Relaxed structures from a DFT study of these cases:
- H2 adsorbed on amorphous Al2O3 with 7.2 OH per nm², carrying the product of O-H* + WF6 → O-WF5* + HF
- the reaction WF5* + H2 → WHF4* + HF on amorphous Al2O3 with 7.2 OH per nm², carrying the product of O-H* + WF6 → O-WF5* + HF

They can include metastable forms and reference structures, such as a clean host or a free molecule. Learned potentials proposed many of the starting structures, and made any amorphous part.

A slab (Al36F5H13O61W), relaxed in r2SCAN+rVV10 with the first 52 atoms held:
116
Lattice="10.3634 0 0 -0.0736 10.699 0 0 0 30" pbc="T T F"
H 0.559 4.656 6
H 9.607 0.713 6.198
H 5.632 10.403 6.731
O 0.467 5.129 6.828
O 9.748 10.666 6.761
H 9.216 6.821 7.071
O 5.081 10.394 7.52
H 5.85 3.325 7.611
H 1.074 0.032 7.696
O 8.667 6.339 7.703
O 9.895 2.857 7.856
O 7.309 9.059 7.923
O 7.394 1.112 8.008
O 5.21 2.731 8.013
O 2.407 3.369 8.13
Al 9.449 4.684 8.081
Al 1.776 5.05 8.104
O 2.843 6.349 8.106
Al 8.641 10.293 8.097
O 1.708 0.529 8.281
Al 1.059 2.227 8.485
Al 5.694 1.061 8.626
O 7.882 4.029 8.639
O 9.609 8.793 8.656
Al 8.473 2.212 8.85
Al 5.698 9.097 8.78
Al 8.071 7.672 8.858
O 3.776 9.044 9.201
Al 3.864 3.176 9.336
O 0.419 4.942 9.326
O 9.387 0.712 9.424
Al 3.141 7.388 9.432
O 4.031 1.361 9.509
O 6.329 7.542 9.528
Al 2.936 10.63 9.5
O 5.972 10.427 9.972
Al 6.879 4.149 10.114
O 0.801 2.328 10.245
O 5.134 4.168 10.174
Al 10.305 8.272 10.16
O 1.593 7.613 10.329
O 9.011 7.104 10.36
O 7.605 2.534 10.503
O 2.728 4.054 10.619
Al 0.226 0.58 10.739
O 4.096 6.629 10.674
Al 0.954 4.024 10.782
O 1.936 10.629 10.955
O 7.274 5.504 11.122
Al 5.875 6.843 11.183
O 9.971 9.604 11.252
Al 4.009 4.947 11.604
Al 5.884 10.123 11.645
Al 8.893 5.931 11.705
O 10.064 4.547 11.953
Al 8.005 1.814 12.087
Al 1.985 7.276 12.082
O 9.733 1.327 12.203
O 6.368 8.443 12.184
O 4.382 10.532 12.511
O 6.898 0.543 12.567
O 2.47 5.649 12.561
O 5.23 5.972 12.618
O 0.266 7.421 12.667
Al 2.54 10.394 12.7
O 4.494 3.593 12.794
Al 10.093 9.125 12.902
O 2.718 8.536 13.077
O 7.62 3.131 13.162
O 2.295 1.439 13.306
O 8.625 5.914 13.516
O 0.853 10.249 13.55
Al 0.357 1.228 13.709
Al 3.522 2.536 13.791
Al 6.018 3.339 13.786
Al 9.694 4.344 13.805
Al 7.065 8.493 13.86
O 8.814 8.622 13.969
Al 5.323 0.202 14.074
Al 2.264 5.396 14.295
Al 5.143 6.145 14.324
O 0.255 2.891 14.373
O 5.08 1.902 14.473
O 0.56 5.503 14.543
Al 9.956 7.032 14.471
O 2.629 3.722 14.805
O 6.502 7.138 14.8
O 6.604 9.961 14.77
H 1.693 3.345 14.882
O 6.049 4.717 14.906
O 3.498 6.552 14.87
O 3.835 10.01 14.918
O 9.297 0.933 14.958
Al 2.842 8.341 14.965
Al 7.648 5.616 15.11
O 0.975 8.045 15.182
O 8.646 4.117 15.356
Al 8.033 10.567 15.69
Al 9.41 2.573 15.753
O 8.863 6.72 15.94
H 3.852 10.141 15.886
H 0.795 8.391 16.067
H 8.6 7.576 16.355
O 7.301 1.196 16.646
O 3.039 8.578 16.699
O 8.57 9.3 16.75
F 4.855 0.58 17.313
O 10.057 2.321 17.298
F 5.511 3.105 17.34
H 2.988 7.859 17.327
H 8.496 9.459 17.694
H 9.935 2.908 18.042
W 6.251 1.574 18.07
F 6.929 0.069 18.937
F 7.505 2.658 18.892
F 5.141 1.747 19.562

A slab (Al36F5H15O61W), relaxed in r2SCAN+rVV10 with the first 52 atoms held:
118
Lattice="10.3634 0 0 -0.0736 10.699 0 0 0 30" pbc="T T F"
H 0.559 4.656 6
H 9.607 0.713 6.198
H 5.632 10.403 6.731
O 0.467 5.129 6.828
O 9.748 10.666 6.761
H 9.216 6.821 7.071
O 5.081 10.394 7.52
H 5.85 3.325 7.611
H 1.074 0.032 7.696
O 8.667 6.339 7.703
O 9.895 2.857 7.856
O 7.309 9.059 7.923
O 7.394 1.112 8.008
O 5.21 2.731 8.013
O 2.407 3.369 8.13
Al 9.449 4.684 8.081
Al 1.776 5.05 8.104
O 2.843 6.349 8.106
Al 8.641 10.293 8.097
O 1.708 0.529 8.281
Al 1.059 2.227 8.485
Al 5.694 1.061 8.626
O 7.882 4.029 8.639
O 9.609 8.793 8.656
Al 8.473 2.212 8.85
Al 5.698 9.097 8.78
Al 8.071 7.672 8.858
O 3.776 9.044 9.201
Al 3.864 3.176 9.336
O 0.419 4.942 9.326
O 9.387 0.712 9.424
Al 3.141 7.388 9.432
O 4.031 1.361 9.509
O 6.329 7.542 9.528
Al 2.936 10.63 9.5
O 5.972 10.427 9.972
Al 6.879 4.149 10.114
O 0.801 2.328 10.245
O 5.134 4.168 10.174
Al 10.305 8.272 10.16
O 1.593 7.613 10.329
O 9.011 7.104 10.36
O 7.605 2.534 10.503
O 2.728 4.054 10.619
Al 0.226 0.58 10.739
O 4.096 6.629 10.674
Al 0.954 4.024 10.782
O 1.936 10.629 10.955
O 7.274 5.504 11.122
Al 5.875 6.843 11.183
O 9.971 9.604 11.252
Al 4.009 4.947 11.604
Al 5.884 10.124 11.645
Al 8.892 5.931 11.704
O 10.064 4.547 11.954
Al 8.008 1.814 12.088
Al 1.985 7.277 12.082
O 9.736 1.326 12.208
O 6.368 8.443 12.184
O 4.382 10.533 12.512
O 6.899 0.543 12.566
O 2.47 5.649 12.561
O 5.231 5.972 12.617
O 0.267 7.423 12.668
Al 2.54 10.395 12.694
O 4.493 3.594 12.796
Al 10.095 9.127 12.903
O 2.719 8.538 13.077
O 7.62 3.13 13.165
O 2.297 1.439 13.297
O 8.625 5.917 13.516
O 0.856 10.249 13.551
Al 0.364 1.227 13.719
Al 3.521 2.534 13.792
Al 6.018 3.338 13.787
Al 9.694 4.345 13.805
Al 7.067 8.493 13.859
O 8.816 8.623 13.97
Al 5.326 0.2 14.073
Al 2.264 5.394 14.293
Al 5.143 6.144 14.323
O 0.252 2.893 14.379
O 5.08 1.899 14.474
O 0.56 5.505 14.543
Al 9.957 7.034 14.471
O 2.629 3.721 14.806
O 6.502 7.139 14.8
O 6.608 9.962 14.769
H 1.696 3.342 14.89
O 6.048 4.717 14.907
O 3.498 6.55 14.869
O 3.857 9.992 14.925
O 9.293 0.935 14.963
Al 2.844 8.339 14.964
Al 7.648 5.62 15.109
O 0.977 8.046 15.183
O 8.643 4.123 15.355
Al 8.031 10.568 15.692
Al 9.399 2.577 15.751
O 8.864 6.723 15.941
H 3.894 10.103 15.896
H 2.014 0.752 16.096
H 0.797 8.4 16.065
H 8.602 7.578 16.357
H 1.567 1.138 16.557
O 7.287 1.198 16.642
O 3.04 8.57 16.701
O 8.568 9.305 16.756
F 4.855 0.544 17.336
O 10.02 2.342 17.314
F 5.459 3.079 17.32
H 2.973 7.848 17.324
H 8.487 9.465 17.7
H 9.853 2.93 18.048
W 6.238 1.575 18.066
F 6.948 0.092 18.948
F 7.48 2.696 18.859
F 5.143 1.752 19.568

A slab (Al36F5H15O61W), relaxed in r2SCAN+rVV10 with the first 52 atoms held:
118
Lattice="10.3634 0 0 -0.0736 10.699 0 0 0 30" pbc="T T F"
H 0.559 4.656 6
H 9.607 0.713 6.198
H 5.632 10.403 6.731
O 0.467 5.129 6.828
O 9.748 10.666 6.761
H 9.216 6.821 7.071
O 5.081 10.394 7.52
H 5.85 3.325 7.611
H 1.074 0.032 7.696
O 8.667 6.339 7.703
O 9.895 2.857 7.856
O 7.309 9.059 7.923
O 7.394 1.112 8.008
O 5.21 2.731 8.013
O 2.407 3.369 8.13
Al 9.449 4.684 8.081
Al 1.776 5.05 8.104
O 2.843 6.349 8.106
Al 8.641 10.293 8.097
O 1.708 0.529 8.281
Al 1.059 2.227 8.485
Al 5.694 1.061 8.626
O 7.882 4.029 8.639
O 9.609 8.793 8.656
Al 8.473 2.212 8.85
Al 5.698 9.097 8.78
Al 8.071 7.672 8.858
O 3.776 9.044 9.201
Al 3.864 3.176 9.336
O 0.419 4.942 9.326
O 9.387 0.712 9.424
Al 3.141 7.388 9.432
O 4.031 1.361 9.509
O 6.329 7.542 9.528
Al 2.936 10.63 9.5
O 5.972 10.427 9.972
Al 6.879 4.149 10.114
O 0.801 2.328 10.245
O 5.134 4.168 10.174
Al 10.305 8.272 10.16
O 1.593 7.613 10.329
O 9.011 7.104 10.36
O 7.605 2.534 10.503
O 2.728 4.054 10.619
Al 0.226 0.58 10.739
O 4.096 6.629 10.674
Al 0.954 4.024 10.782
O 1.936 10.629 10.955
O 7.274 5.504 11.122
Al 5.875 6.843 11.183
O 9.971 9.604 11.252
Al 4.009 4.947 11.604
Al 5.882 10.122 11.643
Al 8.893 5.932 11.705
O 10.065 4.547 11.954
Al 8.005 1.814 12.089
Al 1.985 7.276 12.081
O 9.733 1.326 12.208
O 6.369 8.444 12.183
O 4.381 10.534 12.505
O 6.891 0.545 12.57
O 2.471 5.649 12.561
O 5.231 5.973 12.618
O 0.267 7.421 12.665
Al 2.54 10.396 12.696
O 4.492 3.595 12.796
Al 10.097 9.126 12.902
O 2.717 8.538 13.075
O 7.617 3.13 13.163
O 2.295 1.442 13.295
O 8.625 5.916 13.516
O 0.856 10.25 13.552
Al 0.361 1.228 13.719
Al 3.521 2.534 13.792
Al 6.016 3.342 13.787
Al 9.695 4.346 13.806
Al 7.067 8.494 13.859
O 8.817 8.621 13.968
Al 5.334 0.205 14.063
Al 2.265 5.396 14.294
Al 5.142 6.147 14.324
O 0.252 2.893 14.38
O 5.08 1.902 14.473
O 0.561 5.505 14.543
Al 9.956 7.034 14.471
O 2.631 3.723 14.808
O 6.502 7.14 14.799
O 6.61 9.962 14.77
H 1.699 3.343 14.894
O 6.047 4.719 14.907
O 3.496 6.554 14.87
O 3.858 9.997 14.912
O 9.289 0.938 14.964
Al 2.843 8.342 14.962
Al 7.646 5.62 15.108
O 0.975 8.047 15.181
O 8.643 4.123 15.354
Al 8.03 10.568 15.697
Al 9.401 2.579 15.751
O 8.862 6.722 15.94
H 3.89 10.113 15.883
H 2.023 0.765 16.094
H 0.787 8.416 16.055
H 8.602 7.578 16.355
H 1.563 1.141 16.551
O 7.284 1.186 16.656
O 3.041 8.589 16.696
O 8.576 9.301 16.753
F 4.834 0.565 17.31
O 10.015 2.339 17.315
F 5.486 3.092 17.343
H 2.972 7.882 17.335
H 8.497 9.457 17.698
W 6.225 1.56 18.074
H 9.846 2.922 18.053
F 6.904 0.055 18.943
F 7.474 2.644 18.906
F 5.107 1.727 19.561

A slab (Al36F5H13O61W), relaxed in r2SCAN+rVV10 with the first 52 atoms held:
116
Lattice="10.3634 0 0 -0.0736 10.699 0 0 0 30" pbc="T T F"
H 0.559 4.656 6
H 9.607 0.713 6.198
H 5.632 10.403 6.731
O 0.467 5.129 6.828
O 9.748 10.666 6.761
H 9.216 6.821 7.071
O 5.081 10.394 7.52
H 5.85 3.325 7.611
H 1.074 0.032 7.696
O 8.667 6.339 7.703
O 9.895 2.857 7.856
O 7.309 9.059 7.923
O 7.394 1.112 8.008
O 5.21 2.731 8.013
O 2.407 3.369 8.13
Al 9.449 4.684 8.081
Al 1.776 5.05 8.104
O 2.843 6.349 8.106
Al 8.641 10.293 8.097
O 1.708 0.529 8.281
Al 1.059 2.227 8.485
Al 5.694 1.061 8.626
O 7.882 4.029 8.639
O 9.609 8.793 8.656
Al 8.473 2.212 8.85
Al 5.698 9.097 8.78
Al 8.071 7.672 8.858
O 3.776 9.044 9.201
Al 3.864 3.176 9.336
O 0.419 4.942 9.326
O 9.387 0.712 9.424
Al 3.141 7.388 9.432
O 4.031 1.361 9.509
O 6.329 7.542 9.528
Al 2.936 10.63 9.5
O 5.972 10.427 9.972
Al 6.879 4.149 10.114
O 0.801 2.328 10.245
O 5.134 4.168 10.174
Al 10.305 8.272 10.16
O 1.593 7.613 10.329
O 9.011 7.104 10.36
O 7.605 2.534 10.503
O 2.728 4.054 10.619
Al 0.226 0.58 10.739
O 4.096 6.629 10.674
Al 0.954 4.024 10.782
O 1.936 10.629 10.955
O 7.274 5.504 11.122
Al 5.875 6.843 11.183
O 9.971 9.604 11.252
Al 4.009 4.947 11.604
Al 5.881 10.117 11.64
Al 8.893 5.931 11.706
O 10.064 4.545 11.953
Al 8 1.814 12.089
Al 1.984 7.276 12.082
O 9.726 1.324 12.206
O 6.37 8.442 12.182
O 4.38 10.531 12.494
O 6.88 0.548 12.572
O 2.474 5.652 12.568
O 5.235 5.97 12.617
O 0.265 7.42 12.666
Al 2.541 10.396 12.704
O 4.493 3.594 12.792
Al 10.094 9.124 12.902
O 2.712 8.541 13.074
O 7.614 3.13 13.163
O 2.293 1.44 13.309
O 8.623 5.912 13.516
O 0.85 10.25 13.554
Al 0.349 1.225 13.715
Al 3.518 2.541 13.79
Al 6.015 3.344 13.787
Al 9.695 4.343 13.806
Al 7.067 8.49 13.858
Al 5.345 0.213 14.044
O 8.814 8.618 13.964
Al 2.267 5.413 14.307
Al 5.145 6.148 14.321
O 0.253 2.887 14.38
O 5.077 1.903 14.471
O 0.558 5.497 14.541
Al 9.957 7.031 14.471
O 2.631 3.732 14.805
O 6.502 7.139 14.803
O 6.604 9.958 14.764
H 1.697 3.356 14.885
O 6.047 4.719 14.91
O 3.509 6.573 14.867
O 3.84 10.013 14.89
O 9.279 0.937 14.968
Al 2.826 8.351 14.965
Al 7.649 5.618 15.111
O 0.976 8.031 15.178
O 8.645 4.118 15.356
Al 8.021 10.563 15.7
Al 9.408 2.577 15.756
H 3.775 10.244 15.833
O 8.863 6.721 15.939
H 0.885 8.207 16.128
H 8.603 7.577 16.357
O 7.256 1.17 16.657
O 2.822 8.543 16.716
O 8.532 9.286 16.756
F 4.853 0.414 17.339
O 10.008 2.308 17.317
F 5.352 2.98 17.304
H 3.576 8.52 17.302
H 8.56 9.465 17.699
H 9.946 2.93 18.04
W 6.191 1.522 18.073
F 7.377 2.687 18.875
F 6.938 0.072 18.976
F 5.056 1.661 19.551

A slab (Al36F4H14O61W), relaxed in r2SCAN+rVV10 with the first 52 atoms held:
116
Lattice="10.3634 0 0 -0.0736 10.699 0 0 0 30" pbc="T T F"
H 0.559 4.656 6
H 9.607 0.713 6.198
H 5.632 10.403 6.731
O 0.467 5.129 6.828
O 9.748 10.666 6.761
H 9.216 6.821 7.071
O 5.081 10.394 7.52
H 5.85 3.325 7.611
H 1.074 0.032 7.696
O 8.667 6.339 7.703
O 9.895 2.857 7.856
O 7.309 9.059 7.923
O 7.394 1.112 8.008
O 5.21 2.731 8.013
O 2.407 3.369 8.13
Al 9.449 4.684 8.081
Al 1.776 5.05 8.104
O 2.843 6.349 8.106
Al 8.641 10.293 8.097
O 1.708 0.529 8.281
Al 1.059 2.227 8.485
Al 5.694 1.061 8.626
O 7.882 4.029 8.639
O 9.609 8.793 8.656
Al 8.473 2.212 8.85
Al 5.698 9.097 8.78
Al 8.071 7.672 8.858
O 3.776 9.044 9.201
Al 3.864 3.176 9.336
O 0.419 4.942 9.326
O 9.387 0.712 9.424
Al 3.141 7.388 9.432
O 4.031 1.361 9.509
O 6.329 7.542 9.528
Al 2.936 10.63 9.5
O 5.972 10.427 9.972
Al 6.879 4.149 10.114
O 0.801 2.328 10.245
O 5.134 4.168 10.174
Al 10.305 8.272 10.16
O 1.593 7.613 10.329
O 9.011 7.104 10.36
O 7.605 2.534 10.503
O 2.728 4.054 10.619
Al 0.226 0.58 10.739
O 4.096 6.629 10.674
Al 0.954 4.024 10.782
O 1.936 10.629 10.955
O 7.274 5.504 11.122
Al 5.875 6.843 11.183
O 9.971 9.604 11.252
Al 4.009 4.947 11.604
Al 5.882 10.124 11.646
Al 8.892 5.931 11.708
O 10.067 4.55 11.955
Al 8.009 1.811 12.085
Al 1.987 7.276 12.08
O 9.735 1.323 12.204
O 6.363 8.445 12.192
O 4.382 10.539 12.513
O 6.897 0.542 12.571
O 2.475 5.651 12.566
O 5.235 5.966 12.618
O 0.272 7.425 12.666
Al 2.54 10.395 12.695
O 4.488 3.589 12.791
Al 10.093 9.128 12.901
O 2.728 8.536 13.07
O 7.616 3.124 13.159
O 2.3 1.436 13.312
O 8.626 5.917 13.519
O 0.863 10.244 13.543
Al 0.364 1.226 13.715
Al 3.515 2.542 13.8
Al 6.015 3.345 13.766
Al 9.704 4.345 13.812
Al 7.069 8.497 13.867
O 8.817 8.608 13.959
Al 5.324 0.205 14.075
Al 2.264 5.401 14.3
Al 5.149 6.142 14.324
O 0.246 2.888 14.374
O 5.08 1.909 14.481
O 0.56 5.51 14.547
Al 9.953 7.038 14.464
O 2.613 3.725 14.803
O 6.504 7.138 14.806
O 6.612 9.972 14.78
H 1.671 3.347 14.871
O 6.049 4.708 14.906
O 3.507 6.553 14.873
O 3.851 9.991 14.92
O 9.331 0.908 14.953
Al 2.848 8.338 14.95
Al 7.651 5.611 15.119
O 0.986 8.039 15.174
O 8.656 4.127 15.344
Al 8.005 10.632 15.697
Al 9.358 2.556 15.758
O 8.863 6.733 15.948
H 3.888 10.093 15.891
H 0.886 8.268 16.108
H 8.575 7.571 16.368
O 7.38 1.462 16.471
O 2.994 8.56 16.703
O 8.458 9.397 16.819
F 5.209 0.494 17.117
O 10.088 2.329 17.281
F 4.697 3.146 17.288
H 3.156 7.824 17.291
H 8.953 9.637 17.604
W 6.146 2.03 17.685
F 6.986 3.701 17.703
H 10.08 3.001 17.961
H 7.378 1.806 18.827
F 5.268 1.626 19.272
